Relaxed structures from a DFT study of these cases:
- a full inhibitor layer of methanesulfonic acid (bound by MeSO3H → CH3SO3* + ½ H2) on bare Mo(110)
- an inhibitor layer of methanesulfonic acid (bound by MeSO3H → CH3SO3* + ½ H2) on bare Mo(110)

They can include metastable forms and reference structures, such as a clean host or a free molecule. Learned potentials proposed many of the starting structures, and made any amorphous part.

A slab (C8H24Mo88O24S8), relaxed in r2SCAN+rVV10 with the first 44 atoms held:
152
Lattice="12.9631 0 0 -6.1003 11.8623 0 0 0 25" pbc="T T F"
Mo 6.482 0 6
Mo 9.15 0.539 6
Mo 11.819 1.078 6
Mo 1.525 1.618 6
Mo 4.194 2.157 6
Mo 6.863 2.696 6
Mo 9.532 3.235 6
Mo -0.762 3.774 6
Mo 1.906 4.314 6
Mo 4.575 4.853 6
Mo 7.244 5.392 6
Mo -3.05 5.931 6
Mo -0.381 6.47 6
Mo 2.288 7.01 6
Mo 4.957 7.549 6
Mo 7.625 8.088 6
Mo -2.669 8.627 6
Mo 0 9.166 6
Mo 2.669 9.706 6
Mo 5.338 10.245 6
Mo -4.957 10.784 6
Mo -2.288 11.323 6
Mo 0 0 8.223
Mo 2.669 0.539 8.223
Mo 5.338 1.078 8.223
Mo 8.007 1.618 8.223
Mo 10.676 2.157 8.223
Mo 0.381 2.696 8.223
Mo 3.05 3.235 8.223
Mo 5.719 3.774 8.223
Mo 8.388 4.314 8.223
Mo -1.906 4.853 8.223
Mo 0.763 5.392 8.223
Mo 3.431 5.931 8.223
Mo 6.1 6.47 8.223
Mo 8.769 7.01 8.223
Mo -1.525 7.549 8.223
Mo 1.144 8.088 8.223
Mo 3.813 8.627 8.223
Mo 6.482 9.166 8.223
Mo -3.813 9.706 8.223
Mo -1.144 10.245 8.223
Mo 1.525 10.784 8.223
Mo 4.194 11.323 8.223
Mo 4.199 2.165 10.428
Mo 9.524 3.225 10.445
Mo 4.559 4.848 10.43
Mo 7.242 5.392 10.448
Mo -0.369 6.482 10.447
Mo 4.955 7.549 10.446
Mo -2.662 8.613 10.437
Mo 5.343 10.255 10.443
Mo -2.284 11.325 10.446
Mo 6.489 -0.001 10.467
Mo 9.161 0.541 10.461
Mo 11.804 1.072 10.459
Mo 1.52 1.619 10.455
Mo 6.856 2.699 10.464
Mo -0.776 3.771 10.465
Mo 1.904 4.313 10.471
Mo -3.025 5.935 10.45
Mo 2.28 7.012 10.476
Mo 7.63 8.085 10.456
Mo -0.007 9.152 10.466
Mo 2.677 9.718 10.451
Mo -4.96 10.784 10.456
Mo -1.9 4.853 12.543
Mo 2.726 0.591 12.58
Mo 5.346 1.048 12.624
Mo 7.979 1.675 12.605
Mo 0.334 2.633 12.601
Mo 3.053 3.27 12.637
Mo 5.682 3.751 12.62
Mo 8.415 4.378 12.59
Mo 0.763 5.355 12.63
Mo 3.411 5.96 12.627
Mo 6.047 6.424 12.582
Mo 8.769 7.045 12.608
Mo 1.143 8.053 12.627
Mo 3.861 8.69 12.582
Mo 6.497 9.141 12.617
Mo -3.808 9.71 12.585
Mo -1.173 10.178 12.59
Mo 1.541 10.821 12.616
Mo -6.071 11.805 12.627
Mo 10.657 2.161 12.69
Mo -1.523 7.517 12.75
Mo 4.203 11.343 12.692
O 7.761 1.981 14.746
O 8.48 7.196 14.736
O -3.856 9.938 14.731
O 2.686 0.481 14.822
O 5.481 0.748 14.813
O 0.464 2.651 14.825
O 2.775 3.456 14.842
O 5.922 3.625 14.803
O 8.262 4.358 14.788
O 3.3 6.263 14.843
O 6.146 6.481 14.815
O -1.62 7.398 14.835
O 3.815 8.654 14.772
O 6.64 8.86 14.836
O -1.049 10.22 14.818
O 1.272 10.975 14.793
O -5.72 11.566 14.811
O 10.485 2.046 14.89
O 0.857 5.054 14.853
O 1.474 7.946 14.852
O 4.375 11.486 14.872
S 7.314 3.31 15.192
S 1.382 3.727 15.234
S 7.12 7.515 15.205
S 2.867 7.623 15.216
S -4.329 11.253 15.192
S -0.111 11.282 15.212
S 10.352 0.827 15.734
H -0.342 1.169 16.297
S -1.96 7.175 16.281
O -2.55 5.876 16.503
O 9.216 0.788 16.621
H 0.211 6.359 16.605
C 11.731 0.888 16.844
C 7.32 3.27 16.945
H 0.105 8.11 16.894
O -2.653 8.309 16.867
C -4.29 11.111 16.946
C 1.385 3.723 16.995
C 7.267 7.487 16.954
C 2.958 7.682 16.975
C -0.039 11.32 16.97
C -0.373 7.15 17.066
H 6.944 0.041 17.231
H 7.51 6.464 17.236
H 3.975 7.404 17.246
H 8.119 8.119 17.204
H -5.116 10.467 17.239
H -3.344 10.633 17.197
H 6.652 2.47 17.257
H 1.725 2.743 17.325
H 8.34 3.074 17.266
H 0.371 3.928 17.335
H 6.958 4.234 17.294
H 2.08 4.492 17.327
H 2.739 8.704 17.281
H 0.053 10.296 17.325
H -0.958 11.771 17.338
H 5.726 11.768 17.301
H 1.706 0.236 17.389
H 2.24 6.985 17.399
H 6.334 7.829 17.396
H 11.463 1.632 17.593
H -0.545 6.971 18.127
